Relaxed crystal structures

SrMg11Pd (C2/m), relaxed in r2SCAN:
{"group": "C2/m", "cell": {"a": 5.737, "b": 14.522, "c": 7.759, "beta": 110.13}, "sites": [["Sr", "2a", 0, 0, 0], ["Mg", "2c", 0, 0, 0.5], ["Mg", "4e", 0.25, 0.25, 0], ["Mg", "8j", 0.0979, 0.3945, 0.2287], ["Mg", "8j", 0.1872, 0.1713, 0.3622], ["Pd", "2d", 0, 0.5, 0.5]]}

SrMg6Si2 (C2/m), relaxed in r2SCAN:
{"group": "C2/m", "cell": {"a": 17.396, "b": 4.248, "c": 5.862, "beta": 99.7}, "sites": [["Sr", "2a", 0, 0, 0], ["Mg", "4i", 0.1969, 0, 0.3419], ["Mg", "4i", 0.1973, 0, 0.8471], ["Mg", "4i", 0.5928, 0, 0.548], ["Si", "4i", 0.6403, 0, 0.0609]]}

SrMg4Zn (Pmma), relaxed in r2SCAN:
{"group": "Pmma", "cell": {"a": 8.568, "b": 4.479, "c": 7.977}, "sites": [["Sr", "2e", 0.25, 0, 0.3949], ["Mg", "2a", 0, 0, 0], ["Mg", "2f", 0.25, 0.5, 0.0422], ["Mg", "4j", 0.0643, 0.5, 0.706], ["Zn", "2e", 0.25, 0, 0.7969]]}

SrMg4Pd (Cmcm), relaxed in r2SCAN:
{"group": "Cmcm", "cell": {"a": 4.345, "b": 17.646, "c": 7.846}, "sites": [["Sr", "4c", 0, 0.1222, 0.25], ["Pd", "4c", 0, 0.7626, 0.25], ["Mg", "8f", 0, 0.3077, 0.0608], ["Mg", "4c", 0, 0.9149, 0.25], ["Mg", "4b", 0, 0.5, 0]]}

SrMg6Ga2 (P4/mmm), relaxed in r2SCAN:
{"group": "P4/mmm", "cell": {"a": 4.551, "c": 10.206}, "sites": [["Sr", "1a", 0, 0, 0], ["Mg", "1b", 0, 0, 0.5], ["Mg", "1d", 0.5, 0.5, 0.5], ["Mg", "4i", 0, 0.5, 0.2816], ["Ga", "2h", 0.5, 0.5, 0.1236]]}

SrMg6Ga2 (C2/m), relaxed in r2SCAN:
{"group": "C2/m", "cell": {"a": 17.554, "b": 4.463, "c": 5.759, "beta": 102.9}, "sites": [["Sr", "2a", 0, 0, 0], ["Mg", "4i", 0.2021, 0, 0.3548], ["Mg", "4i", 0.1937, 0, 0.8547], ["Mg", "4i", 0.5938, 0, 0.5412], ["Ga", "4i", 0.6399, 0, 0.083]]}

SrMg11Cu (C2/m), relaxed in r2SCAN:
{"group": "C2/m", "cell": {"a": 5.731, "b": 14.566, "c": 7.746, "beta": 109.87}, "sites": [["Sr", "2a", 0, 0, 0], ["Mg", "2c", 0, 0, 0.5], ["Mg", "4e", 0.25, 0.25, 0], ["Mg", "8j", 0.0976, 0.3946, 0.2281], ["Mg", "8j", 0.1798, 0.1732, 0.3604], ["Cu", "2d", 0, 0.5, 0.5]]}

SrMg5 (Pmma), relaxed in r2SCAN:
{"group": "Pmma", "cell": {"a": 8.29, "b": 4.908, "c": 8.274}, "sites": [["Sr", "2e", 0.25, 0, 0.3665], ["Mg", "2a", 0, 0, 0], ["Mg", "2f", 0.25, 0.5, 0.0326], ["Mg", "4j", 0.0541, 0.5, 0.6961], ["Mg", "2e", 0.25, 0, 0.768]]}

SrMg4Pd (Pmma), relaxed in revTPSS:
{"group": "Pmma", "cell": {"a": 8.853, "b": 4.277, "c": 7.82}, "sites": [["Sr", "2e", 0.25, 0, 0.4053], ["Mg", "2a", 0, 0, 0], ["Mg", "2f", 0.25, 0.5, 0.0388], ["Mg", "4j", 0.0663, 0.5, 0.7074], ["Pd", "2e", 0.25, 0, 0.8085]]}
